Relaxed structures: Ca2CoC2N2

In Ca2CoC2N2, one Co atom in 4 was replaced by Mn, Ni or Cu. All runs used one cell of 28 atoms, in which the atoms and the lattice relaxed.

Ca2CoC2N2 (C2/c), relaxed in r2SCAN:
{"group": "C2/c", "cell": {"a": 10.946, "b": 7.292, "c": 4.904, "beta": 116.61}, "sites": [["C", "8f", 0.0758, 0.1702, 0.5758], ["Ca", "8f", 0.1491, 0.3407, 0.1491], ["Co", "4e", 0, 0, 0.75], ["N", "8f", 0.1242, 0.3346, 0.6242]]}

Ca2CoC2N2 (started in C2/c), relaxed in PBEsol (doubtful: it relaxed to a cell whose proportions differ from the given one's by over 8%):
{"group": "Ibam", "cell": {"a": 7.268, "b": 9.685, "c": 4.877}, "sites": [["C", "8j", 0.1708, 0.4245, 0.5], ["Ca", "8j", 0.1584, 0.1495, 0.5], ["Co", "4b", 0, 0.5, 0.25], ["N", "8j", 0.1638, 0.1242, 0]]}

Mn substituting for Co in Ca2CoC2N2 (C2/c), 1 in 4, spin-polarized, relaxed in r2SCAN:
{"group": "C2", "cell": {"a": 10.927, "b": 7.336, "c": 9.813, "beta": 116.69}, "sites": [["C", "4c", 0.0752, 0.83, 0.4122], ["C", "4c", 0.0752, 0.1683, 0.6628], ["C", "4c", 0.0767, 0.1695, 0.1572], ["C", "4c", 0.0769, 0.8323, 0.92], ["Ca", "4c", 0.1466, 0.6566, 0.1966], ["Ca", "4c", 0.1487, 0.3441, 0.9507], ["Ca", "4c", 0.1497, 0.3436, 0.4487], ["Ca", "4c", 0.1514, 0.6558, 0.7023], ["Co", "2b", 0, 0.9989, 0.5], ["Co", "4c", 0.0009, 0, 0.2524], ["Mn", "2a", 0, 0.0012, 0], ["N", "4c", 0.1243, 0.3308, 0.6868], ["N", "4c", 0.1244, 0.6672, 0.4372], ["N", "4c", 0.1266, 0.6675, 0.9362], ["N", "4c", 0.1269, 0.3344, 0.1911]]}

Mn substituting for Co in Ca2CoC2N2 (C2/c), 1 in 4, spin-polarized, relaxed in PBEsol (doubtful: it relaxed to a cell whose proportions differ from the given one's by over 8%):
{"group": "C2", "cell": {"a": 10.826, "b": 7.295, "c": 9.754, "beta": 116.78}, "sites": [["C", "4c", 0.0733, 0.8292, 0.4122], ["C", "4c", 0.0734, 0.1692, 0.6609], ["C", "4c", 0.0767, 0.17, 0.1584], ["C", "4c", 0.0769, 0.8316, 0.9189], ["Ca", "4c", 0.1469, 0.6556, 0.197], ["Ca", "4c", 0.1487, 0.345, 0.9503], ["Ca", "4c", 0.1501, 0.3434, 0.4493], ["Ca", "4c", 0.1516, 0.6562, 0.7021], ["Co", "2b", 0, 0.9991, 0.5], ["Co", "4c", 0.001, 0, 0.2515], ["Mn", "2a", 0, 0.001, 0], ["N", "4c", 0.1244, 0.3324, 0.6877], ["N", "4c", 0.1249, 0.6659, 0.4367], ["N", "4c", 0.1265, 0.6653, 0.9367], ["N", "4c", 0.1269, 0.3363, 0.1905]]}

Ni substituting for Co in Ca2CoC2N2 (C2/c), 1 in 4, relaxed in r2SCAN:
{"group": "C2", "cell": {"a": 10.956, "b": 7.294, "c": 9.827, "beta": 116.63}, "sites": [["C", "4c", 0.0763, 0.8305, 0.9143], ["C", "4c", 0.0765, 0.1702, 0.1621], ["C", "4c", 0.0785, 0.1721, 0.6703], ["C", "4c", 0.0786, 0.8273, 0.4083], ["Ca", "4c", 0.1481, 0.3382, 0.4491], ["Ca", "4c", 0.1484, 0.6602, 0.198], ["Ca", "4c", 0.1487, 0.6608, 0.6994], ["Ca", "4c", 0.1489, 0.3408, 0.9505], ["Co", "2a", 0, 0.0006, 0], ["Co", "4c", 0.0002, 0, 0.2515], ["N", "4c", 0.1231, 0.337, 0.6872], ["N", "4c", 0.1232, 0.6622, 0.4359], ["N", "4c", 0.1247, 0.6661, 0.9372], ["N", "4c", 0.1247, 0.3347, 0.1877], ["Ni", "2b", 0, 0.9994, 0.5]]}

Ni substituting for Co in Ca2CoC2N2 (C2/c), 1 in 4, relaxed in PBEsol (doubtful: it relaxed to a cell whose proportions differ from the given one's by over 8%):
{"group": "C2", "cell": {"a": 10.854, "b": 7.265, "c": 9.773, "beta": 116.74}, "sites": [["C", "4c", 0.076, 0.8298, 0.9137], ["C", "4c", 0.0761, 0.1709, 0.1624], ["C", "4c", 0.0781, 0.1725, 0.6694], ["C", "4c", 0.0782, 0.8268, 0.4086], ["Ca", "4c", 0.1486, 0.3388, 0.4495], ["Ca", "4c", 0.1488, 0.6593, 0.1984], ["Ca", "4c", 0.1493, 0.6602, 0.6996], ["Ca", "4c", 0.1494, 0.3417, 0.9507], ["Co", "2a", 0, 0.0005, 0], ["Co", "4c", 0.0003, 0, 0.2511], ["N", "4c", 0.1233, 0.3385, 0.6873], ["N", "4c", 0.1233, 0.6607, 0.436], ["N", "4c", 0.1248, 0.3365, 0.1876], ["N", "4c", 0.1248, 0.6643, 0.9373], ["Ni", "2b", 0, 0.9995, 0.5]]}

Cu substituting for Co in Ca2CoC2N2 (C2/c), 1 in 4, relaxed in r2SCAN:
{"group": "C2", "cell": {"a": 10.981, "b": 7.297, "c": 9.869, "beta": 116.67}, "sites": [["C", "4c", 0.0773, 0.8317, 0.9175], ["C", "4c", 0.0774, 0.1699, 0.1609], ["C", "4c", 0.0819, 0.8229, 0.4011], ["C", "4c", 0.0821, 0.1752, 0.6802], ["Ca", "4c", 0.147, 0.3364, 0.4489], ["Ca", "4c", 0.1476, 0.6619, 0.1962], ["Ca", "4c", 0.1484, 0.6614, 0.6994], ["Ca", "4c", 0.1487, 0.3404, 0.9516], ["Co", "2a", 0, 0.0008, 0], ["Co", "4c", 0.0009, 0.0001, 0.2536], ["Cu", "2b", 0, 0.9987, 0.5], ["N", "4c", 0.1232, 0.3404, 0.6885], ["N", "4c", 0.1246, 0.6669, 0.9365], ["N", "4c", 0.1253, 0.6588, 0.4357], ["N", "4c", 0.1257, 0.3343, 0.1888]]}

Cu substituting for Co in Ca2CoC2N2 (C2/c), 1 in 4, relaxed in PBEsol (doubtful: it relaxed to a cell whose proportions differ from the given one's by over 8%):
{"group": "C2", "cell": {"a": 10.875, "b": 7.268, "c": 9.811, "beta": 116.8}, "sites": [["C", "4c", 0.0766, 0.1706, 0.1615], ["C", "4c", 0.0768, 0.8309, 0.916], ["C", "4c", 0.0813, 0.823, 0.4023], ["C", "4c", 0.0818, 0.1753, 0.6786], ["Ca", "4c", 0.1474, 0.3369, 0.4492], ["Ca", "4c", 0.1478, 0.6605, 0.1965], ["Ca", "4c", 0.1492, 0.661, 0.6996], ["Ca", "4c", 0.1493, 0.3416, 0.9518], ["Co", "2a", 0, 0.0009, 0], ["Co", "4c", 0.0005, 0, 0.2525], ["Cu", "2b", 0, 0.999, 0.5], ["N", "4c", 0.1237, 0.3416, 0.6887], ["N", "4c", 0.1247, 0.665, 0.9366], ["N", "4c", 0.125, 0.6575, 0.4356], ["N", "4c", 0.1254, 0.3361, 0.1887]]}
